Relaxed structures: AlAs/In0.5625Al0.0625Ga0.375P on GaAs(001)

Each layer is strained to the substrate's lattice, and an alloy is one quasirandom cell.

A superlattice of the two layers (Al26As24Ga7In15P24), relaxed in r2SCAN:
96
Lattice="7.9917 0 0 0 7.9917 0 0 0 34.2153" pbc="T T T"
Al 7.972 0.016 0.719
Al 7.971 3.981 0.747
Al 4.013 0.016 0.762
Al 4.013 3.979 0.765
As 1.986 0.022 2.133
As 1.992 3.976 2.144
As 6.004 0.003 2.172
As 5.997 3.994 2.184
Al 1.993 5.997 3.536
Al 1.993 1.996 3.573
Al 5.997 1.996 3.584
Al 5.997 5.997 3.578
As 0.002 1.998 4.991
As 3.992 1.997 4.984
As 0.01 5.996 4.975
As 3.984 5.997 4.97
Al 0.003 4 6.391
Al 3.992 4 6.39
Al 0.003 7.989 6.392
Al 3.992 7.99 6.391
As 1.997 0.001 7.804
As 5.994 -0.001 7.799
As 1.995 3.997 7.806
As 5.995 3.998 7.801
Al 1.994 1.998 9.215
Al 5.997 1.998 9.214
Al 1.994 5.996 9.213
Al 5.997 5.996 9.212
As 0.001 1.992 10.637
As 3.994 1.999 10.618
As 0 6.002 10.631
As 3.995 5.995 10.613
Al 0.003 4 12.036
Al 3.993 4.001 12.024
Al 3.993 7.989 12.022
Al 0.003 7.989 12.064
As 2.004 4.007 13.446
As 5.989 4 13.431
As 2.022 7.982 13.466
As 5.97 7.989 13.451
Al 5.971 2.007 14.845
Al 2.023 2.007 14.852
Al 2.025 5.986 14.893
Al 5.972 5.987 14.858
As 7.99 1.98 16.182
As 7.976 6.015 16.221
As 4.001 2.085 16.285
As 4.019 5.908 16.326
Al 4.017 3.975 17.82
In 7.97 3.979 17.804
In 4.016 0.02 17.863
In 7.966 0.022 17.868
P 2.094 3.993 19.172
P 5.899 3.906 19.261
P 5.991 0.098 19.441
P 1.995 7.985 19.356
In 2.011 2.058 20.783
Ga 5.98 2.063 20.755
In 2.013 5.924 20.789
In 5.98 5.937 20.783
P 4.111 2.102 22.194
P 7.877 2.11 22.173
P 3.998 5.888 22.325
P 7.99 5.883 22.301
In 4.034 0.037 23.65
Ga 7.953 3.956 23.648
In 7.951 0.037 23.654
Ga 4.035 3.954 23.654
P 1.999 3.884 24.915
P 5.994 3.989 25.029
P 2.008 0.104 25.116
P 5.98 7.987 25.227
Ga 5.982 2.048 26.424
Ga 2.013 2.055 26.41
In 2.022 5.932 26.429
Ga 5.982 5.935 26.436
P 0.003 2.035 27.68
P 3.998 2.121 27.76
P 7.886 5.97 27.797
P 4.114 5.874 27.881
In 4.034 0.041 29.22
In 7.947 0.047 29.228
Al 4.036 3.956 29.266
In 7.953 3.959 29.29
P 2.106 3.991 30.62
P 1.996 7.991 30.684
P 5.987 0.118 30.815
P 5.887 3.873 30.754
In 2.016 2.012 32.18
Ga 5.97 2.01 32.217
In 2.019 5.974 32.173
In 5.972 5.978 32.173
P 7.9 2.015 33.611
P 4.083 1.998 33.656
P 3.996 5.993 33.734
P 7.99 5.979 33.689
